Relaxed structures from a DFT study of Fe in place of Ti paired with a vacancy of O at the head-to-tail 90° domain wall on (101) in tetragonal PbTiO3

They can include metastable forms and reference structures, such as a clean host or a free molecule. Learned potentials proposed many of the starting structures, and made any amorphous part.

The defect with the wall at one place (FeO155Pb52Ti51, charge +1, net moment 5 μB), relaxed in r2SCAN+rVV10:
259
Lattice="5.7218 7.7498 0 -5.7218 7.7498 0 3.1135 -0.0001 37.0891" pbc="T T T"
O 1.305 1.938 0.41
O 1.304 5.813 0.41
O 1.304 9.688 0.41
O 1.304 13.563 0.408
O -1.55 5.813 0.468
O 4.172 5.813 0.469
O -1.55 9.688 0.468
O 4.172 9.688 0.468
O -0.095 3.876 1.835
O -0.096 7.751 1.835
O 5.627 7.751 1.835
O -0.094 11.626 1.835
Ti -0.29 1.938 2.075
Ti -0.291 5.813 2.075
Ti -0.29 9.689 2.075
Ti -0.29 13.563 2.074
Pb 2.469 3.876 2.194
Pb -3.251 7.752 2.192
Pb 2.469 7.75 2.194
Pb 2.47 11.625 2.192
O 1.254 1.94 3.264
O -1.605 5.813 3.28
O 1.253 5.813 3.265
O 4.12 5.813 3.284
O -1.604 9.69 3.282
O 1.254 9.687 3.264
O 4.118 9.686 3.282
O 1.256 13.563 3.261
O 2.575 3.877 4.685
O 2.574 7.75 4.685
O -3.147 7.752 4.683
O 2.575 11.624 4.683
Ti -3.405 5.813 4.927
Ti 2.311 5.813 4.933
Ti -3.408 9.689 4.931
Ti 2.314 9.687 4.931
Pb -0.666 3.874 5.028
Pb 5.054 7.75 5.026
Pb -0.666 7.753 5.028
Pb -0.668 11.627 5.026
O 1.016 1.938 6.128
O -1.838 5.814 6.114
O 1.013 5.814 6.129
O 3.877 5.814 6.125
O -1.841 9.689 6.121
O 1.016 9.689 6.128
O 3.881 9.688 6.121
O 1.017 13.563 6.121
O -0.528 3.875 7.546
O -0.528 7.752 7.546
O 5.195 7.751 7.548
O -0.527 11.626 7.548
Ti -0.797 5.814 7.777
Ti 4.916 5.814 7.784
Ti -0.802 9.693 7.784
Ti 4.92 9.685 7.784
Pb 1.938 3.88 7.891
Pb 1.938 7.747 7.891
Pb -3.782 7.753 7.87
Pb 1.94 11.624 7.87
O 0.779 1.948 8.975
O -2.096 5.814 8.97
O 0.782 5.814 8.976
O 3.639 5.814 9.003
O -2.095 9.689 8.987
O 0.779 9.679 8.975
O 3.627 9.688 8.987
O 0.783 13.563 8.954
O 2.098 3.88 10.414
O 2.098 7.747 10.414
O -3.632 7.756 10.389
O 2.09 11.621 10.389
Ti 1.834 1.933 10.622
Ti 1.82 5.814 10.645
Ti 1.834 9.694 10.622
Ti 1.809 13.564 10.606
Pb -1.158 3.856 10.707
Pb -1.158 7.772 10.706
Pb 4.563 7.727 10.773
Pb -1.159 11.65 10.773
O 0.547 1.967 11.846
O -2.329 5.814 11.786
O 0.521 5.814 11.837
O -2.314 9.693 11.828
O 0.547 9.661 11.846
O 3.407 9.684 11.828
O 0.525 13.564 11.809
O 3.39 5.814 11.875
O -1.005 3.887 13.219
O -1.005 7.74 13.219
O 4.706 7.76 13.285
O -1.015 11.617 13.285
Ti -1.329 5.814 13.407
Pb 1.48 3.781 13.498
Pb 1.48 7.846 13.498
Ti -1.262 9.676 13.495
Ti 4.46 9.701 13.495
Ti 4.42 5.813 13.569
Pb -4.256 7.73 13.611
Pb 1.466 11.647 13.611
O -2.607 5.814 14.623
O 0.324 2.012 14.68
O 0.256 5.813 14.67
O 0.324 9.615 14.68
O -2.577 9.696 14.684
O 3.145 9.681 14.684
O 0.301 13.563 14.655
O 3.157 5.814 14.816
Ti 1.308 5.813 16.112
O -4.126 7.762 16.063
O 1.597 11.615 16.063
O 1.77 3.955 16.211
O 1.768 7.672 16.21
Ti 1.511 1.974 16.356
Pb 4.38 7.894 16.439
Ti 1.511 9.653 16.356
Pb -1.342 11.482 16.439
Ti 1.431 13.563 16.359
Pb -1.535 7.729 16.481
Pb 4.186 11.647 16.481
O 0.12 1.94 17.52
O -2.767 5.814 17.475
O 0.157 5.813 17.528
O -2.71 9.64 17.47
O 0.12 9.687 17.52
O 3.012 9.736 17.469
O 0.043 13.562 17.505
O 4.322 3.886 18.836
O 4.322 7.739 18.836
O -1.31 7.751 18.913
O 4.411 11.625 18.913
Ti -1.111 5.813 19.197
Ti -1.163 9.701 19.194
Ti 4.558 9.675 19.194
Fe 4.68 5.813 19.273
Pb 1.819 3.852 19.354
Pb -3.921 7.714 19.369
Pb 1.819 7.772 19.354
Pb 1.801 11.66 19.369
O 2.999 5.812 20.32
O 3.043 1.945 20.361
O 0.195 5.812 20.388
O 5.9 9.642 20.355
O 0.178 9.733 20.355
O 3.043 9.68 20.361
O 3.095 13.563 20.375
O 0.338 13.562 20.47
O 1.723 3.866 21.773
O 1.722 7.759 21.774
O 7.495 7.761 21.806
O 1.774 11.614 21.806
Ti 1.987 5.812 22.021
Ti 1.981 1.938 22.085
Ti 1.98 9.686 22.085
Ti 1.972 13.562 22.062
Pb -0.779 3.889 22.189
Pb -0.779 7.736 22.189
Pb 4.962 7.734 22.19
Pb -0.76 11.641 22.19
O 3.302 1.958 23.245
O 0.422 5.812 23.224
O 3.301 5.812 23.198
O 0.429 9.695 23.238
O 3.302 9.666 23.245
O 6.15 9.68 23.237
O 3.306 13.562 23.236
O 6.169 5.812 23.266
O 4.838 3.881 24.66
O 4.838 7.744 24.66
O -0.887 7.754 24.655
O 4.835 11.621 24.655
Ti -0.634 5.812 24.913
Ti 5.095 5.812 24.941
Ti -0.637 9.691 24.928
Ti 5.085 9.684 24.928
Pb 2.339 3.881 25.048
Pb 2.339 7.744 25.049
Pb -3.378 7.744 25.052
Pb 2.344 11.63 25.052
O 3.521 1.941 26.098
O 0.669 5.812 26.099
O 3.518 5.812 26.094
O 6.396 5.812 26.126
O 0.67 9.687 26.108
O 3.521 9.683 26.098
O 6.392 9.688 26.108
O 3.52 13.562 26.095
O 2.21 3.877 27.521
O 2.21 7.748 27.521
O 7.936 7.751 27.525
O 2.215 11.624 27.525
Ti 2.465 1.939 27.787
Ti 2.464 5.813 27.788
Ti 2.465 9.686 27.787
Ti 2.465 13.562 27.787
Pb -0.28 3.876 27.904
Pb -0.28 7.749 27.904
Pb 5.443 7.752 27.911
Pb -0.279 11.623 27.911
O 3.77 1.94 28.969
O 0.897 5.813 28.96
O 3.771 5.813 28.969
O 6.623 5.813 28.966
O 0.898 9.686 28.962
O 3.77 9.685 28.969
O 6.62 9.689 28.962
O 3.772 13.563 28.969
O 5.309 3.875 30.388
O -0.414 7.75 30.386
O 5.309 7.75 30.388
O 5.307 11.625 30.386
Ti -0.16 5.813 30.645
Ti 5.565 5.813 30.648
Ti -0.159 9.687 30.646
Ti 5.563 9.689 30.646
Pb 2.822 3.876 30.761
Pb -2.9 7.751 30.759
Pb 2.822 7.75 30.761
Pb 2.822 11.625 30.759
O 3.992 1.938 31.822
O 1.146 5.813 31.829
O 3.993 5.813 31.823
O 6.869 5.813 31.833
O 1.147 9.687 31.83
O 3.992 9.688 31.822
O 6.869 9.689 31.831
O 3.992 13.563 31.821
O 2.679 3.876 33.247
O 2.679 7.75 33.247
O 8.4 7.751 33.247
O 2.678 11.625 33.247
Ti 2.923 1.938 33.501
Ti 2.923 5.813 33.502
Ti 2.923 9.688 33.501
Ti 2.922 13.563 33.501
Pb 0.191 3.876 33.607
Pb 0.191 7.75 33.607
Pb 5.912 7.751 33.607
Pb 0.191 11.625 33.607
O 4.231 1.938 34.694
O 1.355 5.813 34.675
O 4.231 5.813 34.695
O 7.077 5.813 34.676
O 1.355 9.688 34.675
O 4.231 9.688 34.694
O 7.077 9.688 34.675
O 4.231 13.563 34.693
O 5.747 3.876 36.086
O 0.025 7.751 36.085
O 5.747 7.751 36.086
O 5.747 11.626 36.085
Pb 3.196 3.876 36.428
Ti 0.21 5.813 36.352
Ti 5.932 5.813 36.353
Pb -2.526 7.75 36.427
Pb 3.196 7.751 36.428
Ti 0.21 9.688 36.352
Ti 5.932 9.688 36.352
Pb 3.196 11.626 36.427

The defect with the wall at one place (FeO155Pb52Ti51, charge +1, net moment 5 μB), relaxed in r2SCAN+rVV10:
259
Lattice="5.7218 7.7498 0 -5.7218 7.7498 0 2.8701 -0.0001 37.0891" pbc="T T T"
O 1.313 1.938 0.409
O 1.313 5.813 0.409
O 1.313 9.688 0.409
O 1.313 13.563 0.408
O -1.541 5.813 0.467
O 4.181 5.813 0.468
O -1.541 9.688 0.468
O 4.181 9.688 0.468
O -0.086 3.876 1.835
O -0.086 7.751 1.835
O 5.636 7.751 1.835
O -0.085 11.626 1.835
Ti -0.28 1.938 2.077
Ti -0.281 5.813 2.076
Ti -0.28 9.689 2.077
Ti -0.28 13.563 2.076
Pb 2.48 3.876 2.197
Pb -3.241 7.752 2.196
Pb 2.48 7.751 2.197
Pb 2.481 11.625 2.196
O 1.264 1.94 3.265
O -1.596 5.813 3.28
O 1.263 5.813 3.266
O 4.129 5.814 3.284
O -1.594 9.69 3.282
O 1.263 9.687 3.265
O 4.127 9.687 3.282
O 1.265 13.563 3.262
O 2.586 3.877 4.685
O -3.135 7.752 4.683
O 2.586 7.75 4.685
O 2.586 11.625 4.683
Ti -3.393 5.814 4.929
Ti 2.325 5.814 4.934
Ti -3.395 9.689 4.933
Ti 2.327 9.688 4.934
Pb -0.653 3.874 5.031
Pb -0.653 7.753 5.031
Pb 5.067 7.75 5.03
Pb -0.654 11.627 5.03
O 1.029 1.938 6.129
O -1.825 5.814 6.114
O 1.026 5.814 6.129
O 3.89 5.814 6.126
O -1.828 9.689 6.121
O 1.029 9.689 6.129
O 3.894 9.688 6.121
O 1.029 13.564 6.123
O -0.514 3.875 7.545
O -0.514 7.753 7.545
O 5.209 7.751 7.548
O -0.513 11.626 7.548
Ti -0.785 1.935 7.786
Ti -0.781 5.814 7.778
Ti -0.785 9.692 7.786
Ti -0.789 13.564 7.786
Pb 1.955 3.879 7.894
Pb 1.956 7.748 7.894
Pb -3.765 7.753 7.876
Pb 1.956 11.624 7.877
O 0.794 1.948 8.976
O -2.081 5.814 8.969
O 0.797 5.814 8.976
O 3.653 5.814 9.002
O -2.08 9.69 8.987
O 0.794 9.679 8.976
O 3.642 9.687 8.987
O 0.797 13.564 8.958
O 2.116 3.88 10.412
O 2.116 7.747 10.412
O -3.616 7.757 10.391
O 2.106 11.621 10.391
Ti 1.849 1.934 10.626
Ti 1.838 5.814 10.643
Ti 1.849 9.693 10.627
Ti 1.827 13.564 10.612
Pb -1.14 3.859 10.71
Pb -1.141 7.769 10.71
Pb 4.582 7.728 10.774
Pb -1.14 11.649 10.774
O 0.566 1.967 11.85
O -2.31 5.814 11.781
O 0.54 5.814 11.835
O -2.297 9.697 11.826
O 0.565 9.66 11.85
O 3.425 9.681 11.826
O 0.546 13.564 11.819
O 3.408 5.814 11.872
O -0.993 3.885 13.217
O -0.993 7.742 13.217
O 4.726 7.759 13.286
O -0.996 11.618 13.286
Ti -1.319 5.814 13.413
Pb 1.488 3.793 13.51
Pb 1.487 7.833 13.51
Ti -1.253 9.676 13.492
Ti 4.469 9.701 13.492
Ti 4.43 5.813 13.567
Pb -4.245 7.728 13.623
Pb 1.477 11.649 13.623
O -2.6 5.813 14.619
O 0.337 2.016 14.688
O 0.256 5.813 14.664
O 0.337 9.611 14.688
O -2.56 9.701 14.681
O 3.161 9.676 14.681
O 0.31 13.563 14.671
O 3.164 5.813 14.804
Ti 1.266 5.813 16.142
O -4.125 7.76 16.08
O 1.597 11.617 16.08
O 1.76 3.959 16.229
O 1.759 7.668 16.229
Ti 1.446 1.965 16.366
Pb 4.283 7.891 16.44
Ti 1.446 9.661 16.366
Pb -1.439 11.484 16.441
Ti 1.377 13.563 16.38
Pb -1.596 3.898 16.493
Pb -1.597 7.728 16.494
O 0.094 1.931 17.529
O -2.784 5.813 17.502
O 0.131 5.813 17.536
O -2.729 9.645 17.481
O 0.094 9.695 17.529
O 2.993 9.731 17.481
O 0.018 13.563 17.528
O 4.208 3.908 18.832
O 4.207 7.717 18.831
O -1.397 7.758 18.923
O 4.325 11.617 18.923
Ti -1.391 5.812 19.213
Ti -1.422 9.711 19.204
Ti 4.299 9.663 19.203
Pb 1.462 3.883 19.341
Fe 4.442 5.813 19.298
Pb 1.462 7.742 19.341
Pb 7.185 7.74 19.372
Pb 1.462 11.634 19.372
O 2.786 5.812 20.329
O 5.722 9.619 20.34
O 0.001 9.756 20.34
O 2.86 1.948 20.373
O 0.01 5.813 20.371
O 2.86 9.678 20.373
O 2.911 13.562 20.395
O 0.155 13.563 20.453
O 1.471 3.863 21.765
O 1.472 7.762 21.765
O 7.262 7.759 21.796
O 1.54 11.615 21.796
Ti 1.727 5.812 22.001
Ti 1.709 1.941 22.073
Ti 1.709 9.684 22.073
Ti 1.699 13.562 22.066
Pb -1.059 3.898 22.183
Pb -1.059 7.726 22.183
Pb 4.672 7.752 22.198
Pb -1.049 11.622 22.198
O 3.039 1.968 23.235
O 0.16 5.812 23.213
O 3.039 5.812 23.192
O 0.17 9.701 23.23
O 3.039 9.657 23.235
O 5.892 9.673 23.23
O 3.05 13.562 23.235
O 5.915 5.812 23.259
O 4.578 3.881 24.649
O 4.578 7.743 24.648
O -1.145 7.756 24.644
O 4.577 11.619 24.644
Ti -0.895 5.812 24.902
Ti 4.832 5.812 24.936
Ti -0.899 9.688 24.924
Ti 4.823 9.686 24.924
Pb 2.073 3.882 25.041
Pb -3.641 7.745 25.046
Pb 2.073 7.742 25.041
Pb 2.081 11.63 25.046
O 3.265 1.942 26.091
O 0.411 5.812 26.087
O 3.261 5.812 26.088
O 6.137 5.812 26.116
O 0.412 9.686 26.099
O 3.264 9.682 26.091
O 6.133 9.688 26.099
O 3.264 13.562 26.087
O 1.958 3.877 27.515
O 1.958 7.748 27.515
O 7.684 7.751 27.518
O 1.962 11.623 27.518
Ti 2.214 1.939 27.783
Ti 2.213 5.812 27.785
Ti 2.213 9.685 27.783
Ti 2.215 13.562 27.782
Pb -0.532 3.877 27.902
Pb -0.532 7.748 27.902
Pb 5.192 7.752 27.909
Pb -0.53 11.623 27.909
O 3.52 1.94 28.963
O 0.647 5.812 28.954
O 3.521 5.812 28.963
O 6.374 5.812 28.96
O 0.648 9.686 28.956
O 3.52 9.685 28.963
O 6.37 9.688 28.956
O 3.523 13.562 28.962
O 5.065 3.875 30.384
O -0.659 7.75 30.381
O 5.065 7.75 30.384
O 5.063 11.625 30.381
Ti -0.404 5.813 30.644
Ti 5.321 5.813 30.646
Ti -0.403 9.686 30.645
Ti 5.319 9.689 30.645
Pb 2.578 3.875 30.76
Pb -3.144 7.75 30.759
Pb 2.578 7.75 30.76
Pb 2.578 11.625 30.759
O 3.75 1.938 31.818
O 0.904 5.813 31.825
O 3.75 5.813 31.819
O 6.627 5.813 31.829
O 0.905 9.687 31.826
O 3.75 9.688 31.818
O 6.627 9.689 31.826
O 3.75 13.563 31.818
O 2.44 3.876 33.244
O 2.44 7.75 33.244
O 8.161 7.75 33.243
O 2.439 11.625 33.243
Ti 2.684 1.938 33.501
Ti 2.684 5.813 33.501
Ti 2.684 9.688 33.501
Ti 2.683 13.563 33.501
Pb -0.049 3.876 33.608
Pb -0.049 7.75 33.608
Pb 5.673 7.751 33.608
Pb -0.049 11.625 33.608
O 3.994 1.938 34.692
O 1.118 5.813 34.673
O 3.994 5.813 34.692
O 6.84 5.813 34.674
O 1.118 9.688 34.674
O 3.994 9.688 34.692
O 6.84 9.688 34.674
O 3.994 13.563 34.691
O 5.512 3.876 36.084
O -0.21 7.751 36.084
O 5.512 7.75 36.084
O 5.512 11.625 36.084
Pb 2.959 3.876 36.43
Ti -0.025 5.813 36.353
Ti 5.696 5.813 36.354
Pb -2.762 7.751 36.429
Pb 2.959 7.751 36.43
Ti -0.025 9.688 36.354
Ti 5.697 9.688 36.354
Pb 2.959 11.626 36.429

The defect with the wall at one place (FeO155Pb52Ti51, charge +1, net moment 5 μB), relaxed in r2SCAN+rVV10:
259
Lattice="5.7218 7.7498 0 -5.7218 7.7498 0 2.6089 -0.0001 37.0891" pbc="T T T"
O 1.305 1.938 0.408
O 1.304 5.813 0.408
O 1.305 9.688 0.408
O 1.304 13.563 0.407
O -1.549 5.813 0.465
O 4.173 5.813 0.467
O -1.549 9.688 0.466
O 4.173 9.688 0.466
O -0.094 3.876 1.833
O -0.094 7.751 1.833
O 5.629 7.751 1.833
O -0.093 11.626 1.833
Ti -0.287 1.938 2.074
Ti -0.288 5.813 2.074
Ti -0.287 9.688 2.074
Ti -0.287 13.563 2.074
Pb 2.472 3.876 2.194
Pb -3.248 7.751 2.192
Pb 2.472 7.75 2.193
Pb 2.473 11.625 2.192
O 1.257 1.939 3.262
O -1.603 5.813 3.278
O 1.256 5.813 3.263
O 4.122 5.813 3.282
O -1.602 9.69 3.28
O 1.257 9.687 3.262
O 4.12 9.686 3.28
O 1.258 13.563 3.26
O 2.58 3.877 4.681
O 2.58 7.75 4.681
O -3.141 7.752 4.68
O 2.58 11.624 4.68
Ti -3.398 5.813 4.926
Ti 2.319 5.813 4.93
Ti -3.4 9.689 4.929
Ti 2.321 9.687 4.929
Pb -0.659 3.873 5.027
Pb 5.061 7.75 5.026
Pb -0.659 7.753 5.027
Pb -0.661 11.627 5.026
O 1.022 1.937 6.125
O -1.831 5.813 6.111
O 1.019 5.813 6.125
O 3.884 5.813 6.123
O -1.834 9.689 6.118
O 1.022 9.689 6.125
O 3.888 9.687 6.118
O 1.023 13.563 6.12
O -0.518 3.874 7.541
O -0.518 7.752 7.541
O 5.204 7.751 7.544
O -0.517 11.626 7.544
Ti -0.79 1.935 7.781
Ti -0.785 5.813 7.773
Ti -0.79 9.692 7.781
Ti -0.793 13.563 7.782
Pb 1.951 3.878 7.887
Pb 1.951 7.749 7.887
Pb -3.77 7.752 7.871
Pb 1.952 11.625 7.871
O 0.791 1.947 8.97
O -2.084 5.813 8.966
O 0.795 5.813 8.969
O 3.649 5.813 8.999
O -2.083 9.689 8.983
O 0.791 9.679 8.97
O 3.638 9.687 8.983
O 0.794 13.563 8.953
O 2.113 3.879 10.406
O 2.113 7.747 10.406
O -3.618 7.756 10.386
O 2.104 11.621 10.386
Ti 1.848 1.933 10.619
Ti 1.838 5.813 10.634
Ti 1.848 9.693 10.619
Ti 1.826 13.563 10.607
Pb -1.142 3.86 10.706
Pb -1.142 7.766 10.706
Pb 4.581 7.729 10.767
Pb -1.141 11.648 10.768
O 0.562 1.965 11.84
O -2.313 5.813 11.781
O 0.539 5.813 11.825
O -2.3 9.697 11.824
O 0.562 9.662 11.841
O 3.421 9.68 11.824
O 0.542 13.563 11.812
O 3.406 5.813 11.869
O -0.988 3.884 13.211
O -0.988 7.743 13.211
O 4.73 7.757 13.279
O -0.991 11.62 13.279
Ti -1.312 5.813 13.411
Pb 1.493 3.795 13.498
Pb 1.493 7.831 13.498
Ti -1.249 9.677 13.485
Ti 4.473 9.7 13.485
Ti 4.436 5.813 13.557
Pb -4.236 7.73 13.612
Pb 1.486 11.647 13.612
O -2.587 5.813 14.623
O 0.267 5.813 14.646
O 0.348 2.009 14.673
O 0.348 9.617 14.673
O -2.547 9.697 14.68
O 3.175 9.68 14.68
O 0.321 13.563 14.657
O 3.176 5.813 14.802
Ti 1.287 5.813 16.121
O -4.108 7.76 16.075
O 1.613 11.617 16.075
O 1.763 3.948 16.206
O 1.762 7.678 16.206
Ti 1.438 1.969 16.346
Ti 1.438 9.658 16.346
Pb 4.273 7.885 16.449
Pb -1.449 11.491 16.449
Ti 1.373 13.563 16.358
Pb -1.603 3.897 16.501
Pb -1.603 7.729 16.501
O 0.097 1.933 17.504
O -2.778 5.813 17.516
O 0.17 5.813 17.517
O -2.731 9.65 17.491
O 0.097 9.693 17.504
O 2.99 9.726 17.491
O 0.024 13.563 17.49
O 4.163 3.929 18.843
O 4.161 7.697 18.843
O -1.459 3.866 18.942
O -1.459 7.76 18.942
Ti -1.642 5.813 19.242
Ti -1.649 9.716 19.23
Ti 4.073 9.66 19.23
Pb 1.125 3.907 19.321
Pb 1.125 7.718 19.322
Fe 4.205 5.813 19.374
Pb 6.863 7.756 19.361
Pb 1.14 11.62 19.361
O 5.573 9.614 20.341
O -0.149 9.761 20.342
O 2.706 1.952 20.399
O -0.146 5.813 20.363
O 2.615 5.813 20.392
O 2.705 9.674 20.399
O 2.746 13.563 20.431
O 5.71 5.813 20.456
O 1.236 3.861 21.78
O 1.237 7.764 21.78
O 7.042 7.758 21.804
O 1.319 11.617 21.804
Ti 1.473 5.813 22.004
Ti 1.437 1.942 22.073
Ti 1.436 9.684 22.072
Ti 1.427 13.562 22.084
Pb 4.376 3.855 22.223
Pb -1.338 7.718 22.198
Pb 4.376 7.77 22.223
Pb 4.384 11.658 22.198
O 2.784 1.976 23.237
O -0.1 5.813 23.221
O 2.783 5.813 23.218
O -0.085 9.708 23.237
O 2.784 9.65 23.237
O 5.637 9.668 23.237
O 5.663 5.813 23.269
O 2.801 13.562 23.25
O -1.408 7.758 24.648
O 4.314 11.617 24.648
O 4.314 3.882 24.652
O 4.314 7.744 24.652
Ti -1.164 5.813 24.904
Ti 4.557 5.813 24.942
Ti -1.17 9.687 24.932
Ti 4.552 9.688 24.932
Pb 1.797 3.884 25.041
Pb -3.914 7.744 25.046
Pb 1.797 7.741 25.04
Pb 1.808 11.631 25.046
O 2.999 1.943 26.096
O 0.144 5.813 26.089
O 2.996 5.813 26.097
O 5.868 5.813 26.118
O 0.144 9.687 26.104
O 2.999 9.682 26.096
O 5.866 9.689 26.104
O 2.997 13.563 26.092
O 1.688 3.877 27.519
O 1.688 7.748 27.519
O 7.415 7.752 27.52
O 1.693 11.624 27.52
Ti 1.944 1.94 27.785
Ti 1.944 5.813 27.788
Ti 1.944 9.685 27.785
Ti 1.946 13.563 27.783
Pb -0.802 3.879 27.905
Pb -0.802 7.747 27.905
Pb 4.923 7.752 27.912
Pb -0.799 11.624 27.912
O 3.251 1.94 28.966
O 0.377 5.813 28.956
O 3.251 5.813 28.967
O 6.104 5.813 28.962
O 0.379 9.687 28.959
O 3.251 9.685 28.966
O 6.101 9.688 28.958
O 3.253 13.563 28.965
O 4.796 3.875 30.386
O -0.928 7.75 30.383
O 4.796 7.751 30.386
O 4.794 11.625 30.383
Ti -0.673 5.813 30.646
Ti 5.052 5.813 30.647
Ti -0.671 9.687 30.646
Ti 5.05 9.689 30.646
Pb 2.309 3.875 30.761
Pb -3.413 7.751 30.759
Pb 2.309 7.751 30.761
Pb 2.308 11.625 30.759
O 3.481 1.938 31.82
O 0.636 5.813 31.826
O 3.482 5.813 31.821
O 6.358 5.813 31.83
O 0.636 9.687 31.828
O 3.481 9.688 31.82
O 6.358 9.689 31.828
O 3.481 13.563 31.819
O 2.171 3.876 33.245
O 2.171 7.75 33.245
O 7.892 7.751 33.244
O 2.17 11.625 33.244
Ti 2.415 1.938 33.501
Ti 2.416 5.813 33.501
Ti 2.415 9.688 33.501
Ti 2.414 13.563 33.501
Pb -0.318 3.876 33.608
Pb -0.318 7.75 33.608
Pb 5.404 7.751 33.608
Pb -0.318 11.625 33.608
O 3.725 1.938 34.692
O 0.849 5.813 34.673
O 3.726 5.813 34.692
O 6.571 5.813 34.674
O 0.849 9.688 34.673
O 3.725 9.688 34.692
O 6.571 9.688 34.673
O 3.725 13.563 34.691
O 5.243 3.876 36.084
O -0.479 7.751 36.083
O 5.243 7.751 36.084
O 5.243 11.625 36.083
Pb 2.689 3.875 36.428
Ti -0.295 5.813 36.352
Ti 5.427 5.813 36.352
Pb -3.032 7.75 36.428
Pb 2.689 7.751 36.428
Ti -0.295 9.688 36.352
Ti 5.427 9.688 36.352
Pb 2.689 11.626 36.428
